Relaxed structures from a DFT study of gaseous FeCpH; name: (cyclopentadienyl)hydridoiron

They can include metastable forms and fragments. An ion may have rearranged or come apart. Learned potentials proposed many of the starting structures.

The neutral form of FeCpH (5 C, 1 Fe and 6 H atoms, quintet), relaxed in ωB97X-D3(BJ):
12
pbc="F F F"
Fe 0.505 1.159 0.743
C -1.022 -0.565 0.575
C 0.281 -1.119 0.593
C 0.987 -0.624 -0.534
C 0.114 0.24 -1.252
C -1.129 0.275 -0.562
H -1.794 -0.737 1.311
H 0.673 -1.791 1.342
H 2.003 -0.869 -0.806
H 0.347 0.763 -2.169
H -2.001 0.843 -0.852
H 1.037 2.425 1.61

The cation of FeCpH (5 C, 1 Fe and 6 H atoms, charge +1, quartet), relaxed in ωB97X-D3(BJ):
12
pbc="F F F"
Fe 1.219 0.685 1.217
C -0.722 -0.212 0.921
C 0.261 -1.121 0.599
C 0.917 -0.689 -0.653
C 0.33 0.454 -1.09
C -0.813 0.822 -0.181
H -1.443 -0.311 1.721
H 0.472 -2.048 1.115
H 1.729 -1.217 -1.137
H 0.598 1.008 -1.98
H -1.775 0.762 -0.705
H -0.771 1.868 0.174

The anion of FeCpH (5 C, 1 Fe and 6 H atoms, charge -1, quartet), relaxed in ωB97X-D3(BJ):
12
pbc="F F F"
Fe 0.804 0.933 0.905
C -0.45 0.675 -0.993
C -1.22 0.321 0.15
C -0.655 -0.861 0.704
C 0.451 -1.234 -0.098
C 0.579 -0.29 -1.14
H -0.631 1.515 -1.649
H -2.106 0.83 0.506
H -1.01 -1.389 1.578
H 1.11 -2.073 0.082
H 1.348 -0.286 -1.901
H 1.78 1.858 1.856
